Relaxed surfaces of W2S4As3 (P312)

Miller indices refer to the conventional cell with roughly a = 6.3 Å, c = 11.1 Å. A slab's termination, or an adsorbate's site, needn't be the most stable one. Unless it was free, the lattice is the bulk crystal's, which may come from another functional.

A (0001) slab (6 As, 8 S and 4 W atoms), relaxed in r2SCAN+rVV10 with the first 4 atoms held:
18
Lattice="6.2992 0 0 -3.1496 5.4552 0 0 0 22.7304" pbc="T T F"
S 1.573 0.913 10.513
S 4.722 0.906 10.513
S 0 3.637 10.519
S 3.154 3.636 10.513
S 1.574 0.911 7.375
S 4.723 0.908 7.375
S 0 3.637 7.375
S 3.152 3.637 7.375
W 0 0 8.944
W -1.573 2.726 8.945
W 1.575 2.73 8.945
W -0.002 5.455 8.945
As -1.047 1.824 14.033
As 2.094 3.637 14.033
As -1.047 5.45 14.033
As 4.201 0.003 15.387
As 1.051 1.815 15.387
As 4.196 3.637 15.387

A (10-13) slab (24 As, 32 S and 16 W atoms), relaxed in r2SCAN+rVV10 with the first 28 atoms held:
72
Lattice="6.2992 0 0 3.1496 19.9889 0 0 0 27.3316" pbc="T T F"
As 5.247 16.94 11.545
As 4.198 19.204 11.612
S 3.154 10.468 11.818
S 6.299 10.471 11.823
S 3.15 4.197 12.377
S 6.295 4.2 12.382
W 3.15 6.589 12.623
W 6.299 6.59 12.622
As 8.4 15.453 12.588
As 7.352 17.718 12.654
S 1.573 8.238 13.382
S 4.722 8.232 13.386
As 5.251 13.96 13.634
As 4.198 16.231 13.697
S 1.577 1.97 13.945
S 4.727 1.964 13.95
W 1.576 4.357 14.187
W 4.723 4.357 14.187
As 2.097 12.473 14.677
As 7.348 14.738 14.744
S 3.15 6.005 14.955
S 6.304 6.001 14.95
S 3.15 19.719 15.509
S 6.295 19.722 15.514
As 5.251 10.986 15.72
W 3.15 2.123 15.754
W 6.299 2.122 15.755
As 4.202 13.251 15.787
S 3.136 13.941 6.526
As 2.757 2.112 7.072
S 4.749 11.005 7.642
S 7.833 11.004 7.646
W 4.723 13.271 8.068
W 7.856 13.27 8.079
S 6.291 14.97 8.096
As 4.864 1.441 8.283
As 3.643 3.464 8.884
As 1.516 2.158 9.175
S 3.15 8.704 9.226
S 6.297 8.722 9.233
W 3.144 11.096 9.487
W 6.289 11.12 9.52
As 5.276 19.752 9.469
S 4.679 12.79 10.313
S 7.894 12.776 10.324
As 4.217 0.481 10.482
As 8.479 18.258 10.487
S 1.575 6.442 10.808
S 4.726 6.445 10.812
W 1.576 8.837 11.045
W 4.724 8.835 11.048
S 1.573 3.764 16.518
S 4.724 3.768 16.523
As 2.086 9.721 16.833
As 7.27 11.931 16.843
S 7.881 17.398 16.966
S 4.733 17.374 17.112
W 4.724 19.843 17.314
W 7.875 19.861 17.309
As 4.168 10.439 17.863
S 3.14 1.5 18.087
S 6.309 1.5 18.087
As 4.774 8.043 18.172
As 2.641 6.739 18.456
W 3.036 17.599 18.812
W 6.428 17.597 18.814
As 1.42 8.77 19.028
S 4.73 19.093 19.671
S 7.879 19.229 19.719
S 3.109 15.806 19.964
S 6.344 15.804 19.964
As 3.518 8.103 20.262

A (10-12) slab (18 As, 24 S and 12 W atoms), relaxed in r2SCAN+rVV10 with the first 20 atoms held:
54
Lattice="6.2992 0 0 0 15.8354 0 0 0 26.2137" pbc="T T F"
As 4.198 2.146 10.936
As 5.251 15.743 11.324
W 0 8.318 11.789
W 3.15 8.317 11.79
S 3.15 5.924 12.022
S 6.295 5.928 12.026
S 1.573 10.084 12.208
S 4.722 10.079 12.213
As 1.049 0.89 12.257
As 2.097 14.492 12.64
As 4.202 15.474 13.574
W 1.576 6.439 13.765
W 4.723 6.439 13.765
S 4.727 4.047 14.006
S 1.577 4.052 14
As 5.251 13.241 13.956
S 0.005 8.202 14.188
S 3.15 8.206 14.192
As 1.048 14.223 14.89
As 2.101 11.985 15.278
S 1.584 12.463 6.358
As 2.639 2.876 7.245
S 4.736 13.773 7.711
S 3.193 9.788 8.018
S 6.277 9.788 8.017
W 0.001 12.095 8.004
W 3.171 12.095 8
As 4.789 2.589 8.554
As 3.476 4.64 8.688
As 1.416 3.332 9.305
W 1.582 10.237 9.806
W 4.736 10.265 9.835
S 1.576 7.836 10.026
S 4.728 7.856 10.031
As 2.172 1.087 10.079
S 3.132 12.048 10.295
S 0.044 12.058 10.302
W 0 4.533 15.736
W 3.148 4.521 15.743
S 6.297 2.039 15.871
S 3.137 2.064 16.018
As 4.123 13.05 16.136
S 1.58 6.284 16.176
S 4.716 6.287 16.178
As 4.887 10.809 16.914
As 2.833 9.487 17.533
W 1.441 2.603 17.649
W 4.844 2.603 17.641
As 1.508 11.53 17.654
S 3.144 4.237 18.199
S 6.292 4.382 18.222
As 3.659 11.262 18.97
S 1.536 1.066 19.119
S 4.757 1.066 19.113
